Relaxed crystal structures

AlICl6 (P21), relaxed in r2SCAN+rVV10:
{"group": "P2_1", "cell": {"a": 6.053, "b": 10.848, "c": 6.981, "beta": 97.88}, "sites": [["Al", "2a", 0.0867, 0, 0.0216], ["I", "2a", 0.4855, 0.3422, 0.3062], ["Cl", "2a", 0.1889, 0.1272, 0.8226], ["Cl", "2a", 0.1933, 0.8138, 0.9522], ["Cl", "2a", 0.1998, 0.0399, 0.3152], ["Cl", "2a", 0.2004, 0.3868, 0.4915], ["Cl", "2a", 0.2777, 0.4924, 0.0007], ["Cl", "2a", 0.3053, 0.7139, 0.4682]]}

BiAlCl6 (P21), relaxed in r2SCAN+rVV10:
{"group": "P2_1", "cell": {"a": 6.057, "b": 11.132, "c": 6.762, "beta": 95.79}, "sites": [["Al", "2a", 0.063, 0, 0.0195], ["Bi", "2a", 0.4169, 0.2595, 0.2438], ["Cl", "2a", 0.198, 0.124, 0.8269], ["Cl", "2a", 0.1739, 0.8197, 0.9749], ["Cl", "2a", 0.1999, 0.0522, 0.322], ["Cl", "2a", 0.2198, 0.3828, 0.4683], ["Cl", "2a", 0.2903, 0.4984, -0.0212], ["Cl", "2a", 0.2941, 0.7071, 0.494]]}

CsNbCl6 (R-3), relaxed in r2SCAN+rVV10:
{"group": "R-3", "cell": {"a": 9.404, "c": 8.819}, "sites": [["Nb", "3a", 0, 0, 0], ["Cs", "3b", 0, 0, 0.5], ["Cl", "18f", 0.1738, 0.2257, 0.1558]]}

YAcCl6 (P-6), relaxed in r2SCAN+rVV10:
{"group": "P-6", "cell": {"a": 7.456, "c": 4.322}, "sites": [["Ac", "1c", "1/3", "2/3", 0], ["Y", "1f", "2/3", "1/3", 0.5], ["Cl", "3j", 0.3982, 0.2986, 0], ["Cl", "3k", 0.6242, 0.6931, 0.5]]}

LuYCl6 (C2), relaxed in r2SCAN+rVV10:
{"group": "C2", "cell": {"a": 6.749, "b": 11.652, "c": 6.324, "beta": 110.67}, "sites": [["Y", "2a", 0, 0.1667, 0], ["Lu", "2a", 0, 0.834, 0], ["Cl", "4c", 0.221, -0.0028, 0.2507], ["Cl", "4c", 0.2629, 0.3244, 0.2432], ["Cl", "4c", 0.2539, 0.6798, 0.2446]]}

YAcCl6 (P-3), relaxed in r2SCAN+rVV10:
{"group": "P-3", "cell": {"a": 7.455, "c": 8.599}, "sites": [["Ac", "2d", "1/3", "2/3", 0.128], ["Y", "2d", "1/3", "2/3", 0.6187], ["Cl", "6g", 0.386, 0.2902, 0.1411], ["Cl", "6g", 0.3889, 0.3067, 0.6115]]}

AlAcCl6 (P21/m), relaxed in r2SCAN+rVV10:
{"group": "P2_1/m", "cell": {"a": 9.586, "b": 7.714, "c": 8.264, "beta": 123.08}, "sites": [["Ac", "2e", 0.1475, 0.25, 0.045], ["Al", "2e", 0.5336, 0.75, 0.2694], ["Cl", "4f", 0.0775, -0.005, 0.2473], ["Cl", "4f", 0.3893, 0.5309, 0.0956], ["Cl", "2e", 0.535, 0.75, 0.5291], ["Cl", "2e", 0.7707, 0.75, 0.3037]]}

LuYCl6 (R3), relaxed in r2SCAN+rVV10:
{"group": "R3", "cell": {"a": 6.728, "c": 17.744}, "sites": [["Y", "3a", 0, 0, 0.3333], ["Lu", "3a", 0, 0, 0.6665], ["Cl", "9b", 0.3602, 0.0069, 0.082], ["Cl", "9b", -0.006, -0.3612, -0.0826]]}
